Relaxed point defects in Mg3Sn3Ga10P16 (P-43n)

Each is one defect in a periodic cell, named by the atoms that it adds and removes. Nearby atoms may have rearranged, and its site needn't be the most stable one. Unless it was free, the lattice is the bulk crystal's, which may come from another functional.

One P vacancy (Ga20Mg6P31Sn6, charge +3), relaxed in r2SCAN:
63
Lattice="11.1973 0 0 0 11.1973 0 0 0 11.1973" pbc="T T T"
Sn 2.793 5.629 0.031
Mg 5.573 8.413 0.015
P 7.133 1.374 1.366
P 9.763 4.111 1.384
P 1.357 7.129 1.384
P 9.748 9.731 1.354
P 4.019 9.858 1.433
P 4.305 4.26 1.502
P 6.96 7.01 1.534
Sn 5.621 0.032 2.798
Ga 8.357 2.796 2.769
Mg 11.184 5.619 2.785
Ga 2.764 8.358 2.792
Ga 8.359 8.356 2.836
Ga 5.657 5.635 2.908
Ga 10.895 10.866 2.984
Ga 3.187 3.198 3.185
P 9.873 1.44 4.004
P 1.385 9.774 4.1
P 7.014 4.196 4.214
P 4.208 7.012 4.189
P 9.667 6.97 4.23
P 6.975 9.683 4.209
P 4.26 1.521 4.294
P 1.507 4.3 4.265
Mg 8.429 0.015 5.55
Sn 0.022 2.804 5.629
Ga 8.323 5.605 5.615
Ga 2.912 5.65 5.633
Ga 5.615 8.322 5.593
Mg 2.793 11.181 5.607
Ga 5.631 2.912 5.66
Sn 11.171 8.361 5.657
P 7.003 1.517 6.952
P 4.195 4.209 7.024
P 9.67 4.218 6.982
P 1.532 6.953 7.002
P 7.005 7.009 6.996
P 4.227 9.657 6.958
P 1.38 1.357 7.116
P 9.793 9.833 7.125
Ga 5.604 5.619 8.321
Ga 2.845 8.345 8.345
Ga 2.794 2.753 8.356
Ga 8.343 2.833 8.351
Mg 0.025 5.553 8.413
Ga 8.405 8.402 8.403
Sn 5.647 11.163 8.353
Ga 11.191 11.196 8.441
P 9.737 1.366 9.737
P 6.959 4.223 9.66
P 4.216 6.973 9.68
P 1.364 9.732 9.724
P 4.104 1.375 9.774
P 9.83 7.113 9.793
P 7.126 9.799 9.826
P 1.442 4.006 9.86
Ga 10.858 3.002 10.89
Ga 2.998 10.873 10.856
Mg 5.625 2.771 11.178
Sn 8.346 5.652 11.167
Ga 0.001 8.437 11.183
Ga 8.446 11.19 11.193

One P vacancy (Ga20Mg6P31Sn6, charge -3), loosely relaxed in r2SCAN:
63
Lattice="11.1973 0 0 0 11.1973 0 0 0 11.1973" pbc="T T T"
Ga 2.684 0.032 0.001
Ga 8.41 0.049 0.038
Sn 8.377 5.631 0.005
Sn 3.046 5.368 0.087
Mg 5.226 3.286 0.545
P 1.45 7.047 1.295
P 1.345 1.371 1.402
P 7.024 1.472 1.385
P 9.801 4.065 1.371
P 4.072 9.832 1.369
P 9.777 9.796 1.379
P 7.004 7.008 1.553
Ga 3.036 2.944 2.522
Ga 5.652 5.232 2.548
Ga 2.809 8.328 2.738
Ga 11.191 11.169 2.694
Sn 5.579 0.02 2.838
Ga 8.408 2.776 2.821
Mg 0.067 5.573 2.762
Ga 8.41 8.382 2.795
P 4.273 6.865 4.042
P 1.4 9.781 4.027
P 9.841 1.362 4.084
P 1.61 4.153 4.132
P 4.217 1.561 4.242
P 9.697 6.949 4.207
P 7 9.659 4.215
P 7.062 4.183 4.257
Mg 2.8 0.013 5.549
Ga 2.913 5.572 5.509
Ga 5.59 8.258 5.522
Mg 8.384 0.016 5.611
Sn 0.027 2.841 5.601
Ga 5.609 2.878 5.612
Ga 8.344 5.586 5.632
Sn 0.009 8.396 5.575
P 1.562 6.975 6.911
P 4.239 9.71 6.938
P 6.966 1.53 7.024
P 4.185 4.192 7.012
P 7.001 7.002 6.994
P 1.378 1.355 7.124
P 9.651 4.221 7.058
P 9.812 9.817 7.115
Ga 5.56 5.64 8.344
Ga 2.822 8.415 8.323
Mg 0.046 5.617 8.383
Ga 8.391 8.425 8.406
Ga 11.17 0.013 8.485
Sn 5.545 0.063 8.473
Ga 2.744 2.793 8.455
Ga 8.295 2.864 8.471
P 4.159 7.029 9.62
P 9.746 1.411 9.802
P 1.333 4.088 9.818
P 6.834 4.227 9.802
P 9.823 7.13 9.788
P 1.403 9.802 9.762
P 7.105 9.828 9.833
P 4.078 1.516 9.962
Ga 11.191 2.705 11.184
Mg 5.58 8.356 11.187
Ga 0.037 8.452 11.196

One P vacancy (Ga20Mg6P31Sn6, charge +1), loosely relaxed in r2SCAN:
63
Lattice="11.1973 0 0 0 11.1973 0 0 0 11.1973" pbc="T T T"
Mg 5.488 2.908 0.039
Sn 3.072 5.344 0.192
P 7.086 1.418 1.339
P 1.478 7.038 1.324
P 1.354 1.363 1.36
P 9.824 4.062 1.363
P 4.069 9.81 1.352
P 9.8 9.782 1.37
P 6.992 7.025 1.48
Ga 8.416 2.776 2.745
Mg 0.012 5.624 2.745
Ga 2.755 8.4 2.736
Ga 11.168 11.165 2.725
Ga 8.406 8.417 2.807
Sn 5.604 11.177 2.754
Ga 2.556 2.576 2.976
Ga 5.824 5.836 3.069
P 1.385 9.816 4.049
P 9.805 1.378 4.051
P 4.251 1.562 4.167
P 1.5 4.234 4.22
P 7.02 4.182 4.187
P 4.166 7.019 4.194
P 9.681 6.984 4.194
P 6.974 9.677 4.206
Mg 8.389 0.004 5.592
Sn 11.15 2.799 5.617
Ga 5.574 2.926 5.616
Ga 2.891 5.584 5.607
Ga 8.34 5.64 5.608
Ga 5.605 8.346 5.614
Sn 11.193 8.414 5.59
Mg 2.806 11.195 5.576
P 1.533 6.982 6.944
P 6.954 1.543 6.952
P 4.186 4.204 7.019
P 9.649 4.244 7.009
P 7.004 7.016 6.996
P 4.217 9.681 7.002
P 1.377 1.376 7.103
P 9.809 9.83 7.117
Ga 5.59 5.635 8.324
Sn 5.588 0.042 8.419
Ga 2.74 2.799 8.419
Ga 8.345 2.812 8.392
Mg 0.048 5.609 8.411
Ga 2.801 8.355 8.399
Ga 8.41 8.425 8.401
Ga 11.194 -0.001 8.463
P 6.942 4.236 9.688
P 4.18 6.922 9.686
P 4.033 1.418 9.847
P 9.789 1.415 9.764
P 9.822 7.128 9.797
P 1.398 9.784 9.776
P 7.123 9.834 9.802
P 1.415 4.104 9.861
Ga 11.191 2.74 11.143
Mg 5.566 8.395 11.124
Ga 8.475 0.015 11.165
Sn 8.42 5.594 11.178
Ga 0.05 8.423 11.19
Ga 2.718 11.174 11.176

One P vacancy (Ga20Mg6P31Sn6, charge -1), loosely relaxed in r2SCAN:
63
Lattice="11.1973 0 0 0 11.1973 0 0 0 11.1973" pbc="T T T"
Ga 2.717 0.045 0.006
Ga 8.452 0.033 0.001
Sn 8.363 5.596 0.017
Mg 5.278 3.145 0.235
P 7.034 1.469 1.34
P 1.528 6.998 1.257
P 1.507 1.515 1.435
P 9.813 4.064 1.378
P 4.075 9.827 1.365
P 9.796 9.784 1.383
P 6.834 6.842 1.564
Ga 0.05 0.026 2.692
Mg 0.082 5.597 2.728
Ga 2.791 8.341 2.722
Sn 5.6 0.008 2.796
Ga 8.405 2.766 2.781
Ga 8.333 8.322 2.788
Ga 3.129 3.008 2.871
Ga 5.424 5.315 2.927
P 1.388 9.775 4.009
P 9.838 1.365 4.053
P 7.018 4.127 4.244
P 1.573 4.236 4.218
P 9.683 6.935 4.164
P 4.184 6.959 4.182
P 6.989 9.658 4.196
P 4.266 1.499 4.293
Mg 8.396 0.001 5.588
Sn 0.002 2.814 5.589
Ga 2.864 5.616 5.63
Ga 8.321 5.6 5.579
Ga 5.597 8.318 5.579
Sn 11.164 8.41 5.556
Mg 2.769 11.166 5.554
Ga 5.623 2.85 5.675
P 7.002 1.505 7.035
P 4.192 4.196 7.019
P 9.638 4.221 6.987
P 1.502 7.025 6.96
P 7.022 7.012 6.973
P 4.239 9.725 6.961
P 1.37 1.35 7.094
P 9.803 9.825 7.121
Ga 5.598 5.644 8.305
Ga 2.8 8.448 8.339
Ga 2.73 2.792 8.406
Ga 8.352 2.834 8.45
Mg 11.169 5.638 8.369
Ga 8.399 8.423 8.41
Sn 5.577 0.042 8.472
Ga 11.181 0.009 8.478
P 4.196 7.043 9.561
P 1.318 4.103 9.747
P 6.893 4.227 9.727
P 9.802 1.419 9.812
P 9.789 7.128 9.83
P 1.404 9.825 9.791
P 7.115 9.811 9.847
P 4.056 1.48 9.882
Sn 3.096 5.354 11.101
Ga 0.045 2.75 11.188
Mg 5.567 8.342 11.182
Ga 0.062 8.425 11.195

One P vacancy (Ga20Mg6P31Sn6, charge +2, atomic moments summing to 0.4 μB), relaxed in r2SCAN:
63
Lattice="11.1973 0 0 0 11.1973 0 0 0 11.1973" pbc="T T T"
Sn 2.783 5.615 0.018
Mg 5.587 8.394 0.011
P 7.147 1.377 1.372
P 9.79 4.089 1.386
P 1.365 7.136 1.383
P 4.044 9.844 1.416
P 9.764 9.759 1.364
P 4.282 4.249 1.501
P 6.97 6.991 1.54
Sn 5.62 0.032 2.798
Ga 8.39 2.799 2.787
Mg 11.184 5.616 2.784
Ga 2.758 8.394 2.798
Ga 8.376 8.377 2.82
Ga 11.064 11.081 2.77
Ga 5.632 5.627 2.91
Ga 3.102 3.125 3.117
P 9.852 1.415 4.029
P 1.368 9.83 4.055
P 7.009 4.199 4.209
P 4.189 7.014 4.191
P 9.663 6.977 4.222
P 6.971 9.675 4.208
P 4.249 1.522 4.285
P 1.503 4.293 4.269
Mg 8.422 0.003 5.556
Sn 0.002 2.802 5.62
Ga 5.625 2.91 5.648
Ga 2.901 5.644 5.64
Ga 8.319 5.607 5.611
Ga 5.607 8.318 5.592
Sn 11.175 8.4 5.611
Mg 2.786 11.177 5.602
P 6.99 1.513 6.964
P 4.193 4.204 7.023
P 9.659 4.216 6.984
P 1.508 6.966 6.989
P 7.001 7.009 6.998
P 4.215 9.649 6.965
P 1.381 1.37 7.12
P 9.797 9.829 7.124
Ga 5.604 5.611 8.321
Ga 11.185 0.002 8.446
Ga 2.786 2.774 8.384
Ga 8.364 2.814 8.37
Mg 0.004 5.553 8.415
Ga 2.827 8.34 8.356
Ga 8.407 8.402 8.405
Sn 5.626 11.162 8.365
P 6.967 4.216 9.658
P 4.215 6.968 9.678
P 1.357 9.735 9.73
P 4.089 1.38 9.791
P 9.757 1.369 9.759
P 9.823 7.11 9.803
P 7.12 9.798 9.822
P 1.405 4.011 9.861
Ga 2.944 10.913 10.908
Ga 11.007 2.819 11.063
Mg 5.628 2.772 11.185
Sn 8.366 5.621 11.179
Ga 11.184 8.449 11.192
Ga 8.457 11.181 11.187

One P vacancy (Ga20Mg6P31Sn6, charge -2, atomic moments summing to 0.5 μB), loosely relaxed in r2SCAN:
63
Lattice="11.1973 0 0 0 11.1973 0 0 0 11.1973" pbc="T T T"
Ga 8.417 0.051 0.019
Sn 8.375 5.616 0.003
Mg 5.175 3.234 0.479
P 1.482 7.037 1.276
P 1.402 1.411 1.41
P 7.022 1.481 1.368
P 9.806 4.066 1.373
P 4.075 9.837 1.373
P 9.771 9.79 1.378
P 6.939 6.948 1.544
Ga 3.127 2.874 2.659
Mg 0.089 5.573 2.743
Ga 2.798 8.346 2.731
Ga 0.004 11.186 2.687
Sn 5.604 0.007 2.828
Ga 8.405 2.776 2.802
Ga 5.549 5.336 2.754
Ga 8.388 8.345 2.791
P 1.385 9.781 4.019
P 9.835 1.362 4.066
P 1.631 4.171 4.141
P 4.232 6.927 4.116
P 9.702 6.93 4.183
P 7.01 9.649 4.207
P 4.249 1.499 4.294
P 7.032 4.156 4.25
Mg 8.39 0.012 5.604
Sn 0.034 2.825 5.57
Ga 5.608 2.865 5.649
Ga 2.893 5.589 5.555
Ga 8.335 5.591 5.598
Ga 5.601 8.289 5.558
Sn 11.184 8.399 5.565
Mg 2.778 11.171 5.565
P 1.538 6.993 6.926
P 6.983 1.525 7.031
P 4.186 4.198 7.019
P 9.653 4.217 7.006
P 7.019 7.001 6.986
P 4.244 9.712 6.956
P 1.377 1.359 7.11
P 9.811 9.822 7.117
Ga 5.591 5.632 8.327
Ga 2.808 8.428 8.326
Ga 2.737 2.797 8.44
Mg 0.008 5.627 8.366
Ga 8.394 8.429 8.407
Ga 11.174 0.016 8.479
Sn 5.553 0.065 8.477
Ga 8.322 2.851 8.464
P 4.187 7.043 9.579
P 9.77 1.418 9.808
P 1.316 4.1 9.785
P 6.846 4.215 9.792
P 9.81 7.132 9.8
P 1.4 9.81 9.769
P 7.105 9.828 9.835
P 4.067 1.512 9.939
Ga 2.698 0.032 11.193
Ga 0.014 2.724 11.188
Sn 3.058 5.401 11.171
Ga 0.043 8.445 11.195
Mg 5.57 8.363 11.181

One Mg vacancy (Ga20Mg5P32Sn6, charge -2), relaxed in r2SCAN:
63
Lattice="11.1973 0 0 0 11.1973 0 0 0 11.1973" pbc="T T T"
Sn 2.784 5.591 -0.001
Sn 8.39 5.605 0.001
Mg 5.588 8.409 0
Ga 2.72 11.195 0.004
P 1.413 1.398 1.421
P 7.125 1.365 1.391
P 9.821 4.061 1.369
P 1.376 7.143 1.392
P 4.07 9.827 1.402
P 9.796 9.791 1.406
P 4.22 4.211 1.531
P 6.964 6.987 1.54
Ga 8.414 2.778 2.794
Mg 0.004 5.592 2.802
Ga 8.372 8.403 2.828
Ga 2.727 8.48 2.848
Ga 0.05 11.147 2.759
Sn 5.528 0.067 2.875
Ga 2.86 2.771 2.875
Ga 5.579 5.607 2.895
P 9.843 1.377 4.064
P 1.527 4.213 4.224
P 6.993 4.19 4.193
P 4.183 7.024 4.203
P 9.671 6.985 4.221
P 6.943 9.675 4.229
P 1.487 9.957 4.194
P 4.078 1.426 4.364
Ga 5.542 2.836 5.549
Sn 0.047 8.457 5.545
Sn 0.068 2.729 5.644
Ga 2.879 5.6 5.599
Ga 8.317 5.594 5.599
Mg 8.405 11.191 5.588
Ga 5.533 8.372 5.66
P 4.091 9.795 6.867
P 1.546 1.201 6.954
P 6.956 1.518 6.967
P 4.192 4.179 6.996
P 9.68 4.198 6.964
P 1.527 6.993 6.966
P 6.998 7.008 6.999
P 9.832 9.818 7.124
Ga 2.747 2.701 8.34
Ga 5.587 5.594 8.304
Ga 2.862 8.428 8.327
Ga 0.074 0.033 8.41
Ga 8.387 2.796 8.366
Mg 0.014 5.583 8.377
Ga 8.414 8.42 8.402
Sn 5.545 11.149 8.351
P 6.978 4.214 9.655
P 4.214 6.976 9.66
P 4.068 1.375 9.814
P 9.818 1.392 9.766
P 1.387 4.035 9.793
P 9.83 7.122 9.809
P 1.416 9.79 9.779
P 7.125 9.823 9.812
Ga 8.488 0.002 11.191
Ga 0.013 2.698 11.193
Mg 5.603 2.783 11.192
Ga 0.009 8.49 11.194

One Mg vacancy (Ga20Mg5P32Sn6, charge -1, atomic moments summing to 0.5 μB), relaxed in r2SCAN:
63
Lattice="11.1973 0 0 0 11.1973 0 0 0 11.1973" pbc="T T T"
Ga 0.006 2.703 -0.001
Sn 8.393 5.602 0
Mg 5.583 8.418 0.001
Ga 2.721 11.194 0.011
P 1.408 1.393 1.424
P 7.125 1.369 1.39
P 9.821 4.06 1.373
P 1.375 7.143 1.388
P 4.067 9.827 1.405
P 9.802 9.791 1.413
P 4.214 4.195 1.538
P 6.959 6.981 1.529
Ga 8.412 2.78 2.793
Mg 0.005 5.59 2.798
Ga 8.377 8.389 2.81
Ga 2.728 8.472 2.839
Ga 0.049 11.159 2.775
Sn 5.541 0.056 2.86
Ga 2.818 2.762 2.879
Ga 5.581 5.595 2.884
P 9.843 1.382 4.068
P 1.523 4.211 4.234
P 6.994 4.188 4.189
P 4.178 7.008 4.183
P 9.67 6.98 4.213
P 6.968 9.677 4.208
P 1.502 9.943 4.206
P 4.111 1.426 4.368
Sn 0.029 8.454 5.54
Ga 5.554 2.851 5.566
Ga 2.885 5.595 5.598
Ga 8.316 5.594 5.59
Ga 5.58 8.328 5.581
Mg 8.413 11.191 5.589
Sn 0.062 2.731 5.652
P 4.185 9.703 6.919
P 1.551 1.208 6.957
P 6.98 1.536 6.963
P 4.193 4.182 7
P 9.676 4.205 6.964
P 1.508 6.979 6.951
P 6.999 7.008 7.003
P 9.834 9.82 7.126
Ga 2.738 2.718 8.34
Ga 5.581 5.601 8.304
Ga 2.767 8.414 8.343
Ga 0.065 0.046 8.405
Sn 5.567 0.019 8.37
Ga 8.394 2.811 8.379
Mg 0.005 5.578 8.384
Ga 8.414 8.425 8.4
P 4.211 7 9.647
P 6.973 4.222 9.656
P 4.051 1.389 9.819
P 9.816 1.396 9.77
P 1.385 4.04 9.802
P 9.825 7.124 9.808
P 1.396 9.808 9.789
P 7.121 9.825 9.806
Ga 8.488 0.009 11.193
Mg 5.602 2.787 11.191
Sn 2.779 5.595 11.196
Ga 11.195 8.485 11.196

One Ga vacancy (Ga19Mg6P32Sn6, charge -3), loosely relaxed in r2SCAN:
63
Lattice="11.1973 0 0 0 11.1973 0 0 0 11.1973" pbc="T T T"
Ga 2.629 0.016 0.047
Ga 8.462 0.014 0.018
Ga 0.022 2.632 0.009
Sn 8.393 5.582 0.02
Mg 5.578 8.419 0.016
Ga 0.002 8.48 0.003
Mg 5.489 2.866 0.144
Sn 2.882 5.58 0.056
P 1.393 1.41 1.416
P 7.102 1.375 1.403
P 9.849 4.054 1.37
P 1.382 7.133 1.375
P 9.762 9.763 1.401
P 4.075 9.86 1.405
P 6.971 6.985 1.528
P 4.066 4.201 1.701
Ga 11.19 0.033 2.633
Ga 8.416 2.788 2.792
Mg 0.162 5.474 2.841
Ga 5.56 5.573 2.824
Ga 8.398 8.345 2.812
Ga 2.791 8.427 2.79
Sn 5.544 0.074 2.932
P 1.37 9.86 4.049
P 9.849 1.401 4.076
P 4.133 1.705 4.109
P 1.776 4.034 4.082
P 6.994 4.202 4.197
P 9.731 6.921 4.187
P 4.207 7.011 4.2
P 7.019 9.648 4.221
Mg 2.86 0.11 5.51
Sn 0.091 2.917 5.528
Ga 2.844 5.537 5.522
Mg 8.419 0.015 5.587
Ga 5.549 2.821 5.56
Ga 8.333 5.584 5.59
Ga 5.607 8.329 5.594
Sn 0.02 8.398 5.572
P 1.542 6.958 6.942
P 4.211 9.702 6.949
P 6.967 1.522 6.978
P 4.208 4.197 7.005
P 9.656 4.208 6.995
P 7.011 6.997 7.001
P 1.373 1.394 7.107
P 9.823 9.814 7.123
Ga 5.588 5.598 8.328
Ga 2.8 8.389 8.341
Sn 5.559 0.034 8.419
Ga 2.78 2.797 8.417
Ga 8.353 2.808 8.39
Mg 0.025 5.574 8.389
Ga 8.408 8.41 8.412
Ga 0.008 0.016 8.472
P 4.213 7.012 9.647
P 6.937 4.2 9.708
P 9.761 1.403 9.77
P 9.822 7.109 9.813
P 1.405 9.774 9.766
P 7.116 9.828 9.817
P 4.036 1.397 9.87
P 1.39 4.074 9.854

One Ga vacancy (Ga19Mg6P32Sn6, charge -2, atomic moments summing to 0.5 μB), loosely relaxed in r2SCAN:
63
Lattice="11.1973 0 0 0 11.1973 0 0 0 11.1973" pbc="T T T"
Ga 2.618 0.005 0.015
Ga 8.449 0.007 0.012
Ga 0.016 2.633 0.012
Sn 8.41 5.589 0.026
Mg 5.578 8.425 0.017
Ga 11.193 8.462 0.009
Mg 5.525 2.866 0.086
Sn 2.872 5.559 0.075
P 1.396 1.391 1.405
P 7.104 1.396 1.394
P 9.855 4.049 1.384
P 1.39 7.116 1.396
P 9.763 9.77 1.393
P 4.053 9.862 1.391
P 6.979 6.996 1.523
P 4.142 4.183 1.684
Ga 11.187 0.024 2.631
Ga 8.422 2.789 2.8
Ga 5.583 5.597 2.825
Ga 2.798 8.42 2.797
Ga 8.394 8.368 2.805
Sn 5.51 0.11 2.867
Mg 0.195 5.435 2.851
P 1.353 9.836 4.039
P 9.853 1.397 4.074
P 1.893 3.928 4.077
P 4.075 1.724 4.242
P 7.009 4.229 4.191
P 9.732 6.916 4.173
P 4.214 7.009 4.199
P 6.976 9.693 4.202
Sn 0.096 2.899 5.533
Ga 2.863 5.534 5.522
Mg 8.413 0.018 5.575
Mg 2.754 0.057 5.561
Ga 5.572 2.926 5.593
Ga 8.345 5.6 5.597
Ga 5.602 8.342 5.583
Sn 0.004 8.389 5.576
P 1.538 6.944 6.927
P 4.209 9.701 6.945
P 6.949 1.528 6.95
P 4.205 4.226 7.036
P 9.671 4.211 6.983
P 7.007 7.013 6.991
P 1.352 1.4 7.141
P 9.809 9.814 7.116
Ga 5.601 5.625 8.343
Ga 2.792 8.375 8.338
Sn 5.556 0.037 8.411
Ga 2.78 2.8 8.43
Ga 8.359 2.81 8.37
Mg 0.031 5.572 8.392
Ga 8.405 8.411 8.41
Ga 11.182 -0.001 8.482
P 6.966 4.216 9.69
P 4.205 7.007 9.668
P 9.75 1.401 9.772
P 9.825 7.107 9.807
P 1.392 9.754 9.761
P 7.107 9.829 9.807
P 4.036 1.394 9.863
P 1.388 4.069 9.865

One Sn vacancy (Ga20Mg6P32Sn5, charge -4), relaxed in r2SCAN:
63
Lattice="11.1973 0 0 0 11.1973 0 0 0 11.1973" pbc="T T T"
Sn 8.393 5.604 0.005
Ga 8.448 11.19 0.009
Mg 5.458 2.962 0.087
Ga 0.106 8.401 0.103
P 1.606 6.97 1.13
P 7.088 1.426 1.347
P 1.407 1.411 1.407
P 9.842 4.051 1.355
P 4.072 9.797 1.365
P 9.789 9.788 1.388
P 4.032 4.44 1.454
P 6.946 6.96 1.551
Mg 0.167 5.651 2.623
Ga 2.924 2.884 2.74
Ga 2.684 8.303 2.673
Ga 0.013 11.191 2.703
Sn 5.579 0.013 2.776
Ga 8.412 2.803 2.771
Ga 8.392 8.363 2.792
Ga 5.531 5.482 2.851
P 9.824 1.386 4.066
P 9.726 6.922 4.149
P 1.391 9.804 4.054
P 4.218 1.527 4.24
P 1.548 4.219 4.202
P 7.025 4.184 4.227
P 4.196 7.004 4.172
P 6.977 9.664 4.2
Sn 0.004 2.836 5.61
Ga 5.577 2.895 5.628
Ga 2.895 5.604 5.601
Ga 8.355 5.605 5.596
Ga 5.589 8.307 5.591
Sn 0.009 8.372 5.576
Mg 2.792 11.187 5.588
Mg 8.397 11.193 5.595
P 6.974 1.525 6.999
P 4.183 4.202 7.04
P 9.692 4.259 7.033
P 1.541 6.987 6.99
P 7.03 7.008 6.982
P 4.232 9.686 6.968
P 1.372 1.373 7.113
P 9.821 9.808 7.126
Sn 5.569 0.01 8.448
Ga 8.363 2.845 8.414
Ga 5.508 5.744 8.373
Ga 8.414 8.398 8.425
Ga 2.649 2.877 8.508
Mg 0.136 5.529 8.527
Ga 2.93 8.317 8.454
Ga 0.006 11.195 8.49
P 6.931 4.257 9.664
P 4.046 1.426 9.842
P 9.757 1.385 9.79
P 4.024 6.798 9.781
P 9.845 7.13 9.831
P 1.405 9.777 9.781
P 7.094 9.776 9.849
P 1.525 4.18 10.036
Ga 0.069 2.75 11.086
Mg 5.48 8.25 11.121
Ga 2.707 11.195 11.194

One Sn vacancy (Ga20Mg6P32Sn5, charge -3, atomic moments summing to 0.5 μB), relaxed in r2SCAN:
63
Lattice="11.1973 0 0 0 11.1973 0 0 0 11.1973" pbc="T T T"
Ga 8.464 0 0.027
Sn 8.388 5.608 0.003
Mg 5.473 2.941 0.104
Ga 0.098 8.413 0.106
P 1.613 6.982 1.118
P 1.441 1.42 1.421
P 7.102 1.423 1.358
P 9.843 4.082 1.374
P 4.02 4.41 1.444
P 4.063 9.804 1.375
P 9.793 9.788 1.402
P 6.941 6.95 1.553
Mg 0.173 5.678 2.637
Ga 0.014 0.006 2.699
Ga 2.681 8.304 2.683
Sn 5.588 0.007 2.78
Ga 8.422 2.799 2.781
Ga 2.946 2.873 2.772
Ga 5.515 5.485 2.84
Ga 8.381 8.363 2.795
P 1.383 9.809 4.046
P 9.835 1.389 4.072
P 1.547 4.218 4.194
P 7.024 4.193 4.21
P 9.714 6.933 4.158
P 4.19 6.999 4.172
P 6.975 9.661 4.21
P 4.233 1.508 4.26
Mg 8.398 0 5.594
Sn 0.009 2.844 5.608
Ga 5.605 2.885 5.614
Ga 2.89 5.595 5.586
Ga 8.341 5.61 5.599
Ga 5.584 8.299 5.591
Sn 11.188 8.394 5.572
Mg 2.795 11.168 5.594
P 6.983 1.524 7.009
P 4.193 4.183 7.01
P 9.682 4.253 7.029
P 1.541 7.001 6.957
P 7.01 7.004 7
P 4.231 9.667 6.985
P 1.371 1.37 7.111
P 9.81 9.818 7.137
Sn 5.577 0.001 8.445
Ga 2.731 2.823 8.449
Ga 8.373 2.843 8.426
Ga 5.507 5.677 8.361
Ga 2.875 8.327 8.439
Ga 8.403 8.401 8.431
Ga 0.005 0.006 8.495
Mg 0.08 5.617 8.462
P 6.934 4.239 9.679
P 4.064 1.416 9.845
P 9.794 1.417 9.811
P 4.005 6.79 9.757
P 9.83 7.147 9.842
P 1.396 9.784 9.787
P 1.482 4.155 9.873
P 7.092 9.778 9.862
Ga 0.095 2.776 11.174
Mg 5.465 8.246 11.165
Ga 2.713 11.194 11.191

One interstitial P atom (Ga20Mg6P33Sn6, charge +1), loosely relaxed in r2SCAN:
65
Lattice="11.1973 0 0 0 11.1973 0 0 0 11.1973" pbc="T T T"
P 1.15 3.227 0.688
P 1.426 7.103 1.337
P 7.105 1.309 1.392
P 9.311 4.284 1.449
P 4.079 9.781 1.414
P 9.854 9.815 1.365
P 1.804 1.32 1.5
P 4.349 4.244 1.548
P 6.891 7.152 1.614
Mg 0.112 5.363 2.573
Ga 0.062 0.031 2.675
Ga 2.783 8.376 2.797
Ga 8.495 8.386 2.826
Sn 5.627 11.125 2.837
Ga 8.237 2.762 2.869
Ga 5.633 5.644 2.933
Ga 3.058 2.804 2.95
P 9.875 1.439 3.987
P 9.806 6.872 4.11
P 1.395 9.809 4.058
P 1.6 4.179 4.214
P 4.191 7.009 4.227
P 7.06 9.638 4.236
P 4.349 1.481 4.324
P 6.984 4.221 4.271
Mg 8.5 0.012 5.533
Sn 0.04 2.809 5.596
Ga 2.881 5.592 5.607
Ga 8.416 5.604 5.563
Sn 0.022 8.345 5.575
Ga 5.656 8.299 5.585
Mg 2.824 11.168 5.583
Ga 5.638 2.883 5.657
P 7.031 1.505 6.919
P 4.261 9.647 6.93
P 4.202 4.187 6.99
P 9.72 4.224 6.996
P 1.537 6.936 7.02
P 7.077 6.984 6.951
P 1.421 1.369 7.12
P 9.868 9.818 7.097
Ga 5.623 5.606 8.232
Ga 8.326 2.845 8.305
Ga 2.85 8.39 8.345
Sn 5.681 11.145 8.332
Ga 2.923 2.694 8.37
Ga 8.477 8.39 8.355
Mg 0.048 5.508 8.507
Ga 0.064 11.186 8.456
P 6.925 4.239 9.611
P 4.347 7.057 9.589
P 9.634 1.324 9.655
P 4.193 1.316 9.783
P 9.832 7.109 9.823
P 1.444 9.787 9.775
P 7.169 9.756 9.77
P 1.666 4.019 9.901
Sn 8.125 5.812 11.136
Ga 2.861 11.117 11.12
Mg 5.65 2.782 11.192
Ga 10.254 2.837 11.195
Sn 3.019 5.718 11.187
Ga 0.041 8.469 11.183
Mg 5.602 8.477 11.186
Ga 8.433 11.128 11.19

One interstitial P atom (Ga20Mg6P33Sn6, charge +3), relaxed in r2SCAN:
65
Lattice="11.1973 0 0 0 11.1973 0 0 0 11.1973" pbc="T T T"
Ga 0.003 2.668 0.007
P 5.591 5.563 0.025
Sn 8.648 5.621 0.021
Ga 0.014 8.521 0.006
Mg 5.603 8.509 0.005
Ga 2.729 11.194 0.012
Ga 8.481 11.175 0.005
P 7.162 1.344 1.405
P 1.404 1.372 1.408
P 9.881 4.013 1.419
P 4.273 4.276 1.439
P 1.327 7.174 1.434
P 4.062 9.827 1.402
P 9.797 9.795 1.408
P 6.981 6.895 1.483
Ga 0 11.183 2.75
Ga 8.417 2.766 2.801
Mg 0.014 5.581 2.838
Ga 2.795 8.419 2.805
Sn 5.601 11.191 2.81
Ga 2.741 2.695 2.879
Ga 8.46 8.448 2.875
Ga 5.618 5.59 3.014
P 9.827 1.376 4.078
P 1.38 9.805 4.079
P 4.237 1.527 4.232
P 1.55 4.218 4.234
P 7.024 4.159 4.22
P 4.184 7.008 4.207
P 9.668 6.951 4.231
P 6.97 9.655 4.219
Sn 0.001 2.784 5.618
Ga 5.602 2.877 5.611
Ga 2.895 5.589 5.606
Ga 8.311 5.586 5.605
Ga 5.606 8.307 5.593
Sn -0.001 8.401 5.611
Mg 2.801 11.176 5.601
Mg 8.412 11.184 5.597
P 6.956 1.511 6.986
P 4.191 4.17 6.999
P 9.646 4.227 6.997
P 1.552 6.964 6.98
P 7.027 7.022 6.983
P 4.245 9.649 6.984
P 1.385 1.362 7.128
P 9.821 9.819 7.136
Ga 5.602 5.612 8.186
Ga 8.452 2.69 8.338
Ga 2.763 8.449 8.34
Ga 2.797 2.76 8.401
Mg 0.016 5.581 8.364
Ga 8.419 8.417 8.404
Sn 5.598 11.18 8.415
Ga 0.008 11.187 8.469
P 6.974 4.334 9.739
P 4.235 6.876 9.723
P 4.055 1.36 9.812
P 9.801 1.368 9.818
P 1.325 3.996 9.777
P 9.899 7.172 9.778
P 1.421 9.807 9.81
P 7.15 9.813 9.811
Mg 5.641 2.629 11.178
Sn 2.556 5.589 11.195
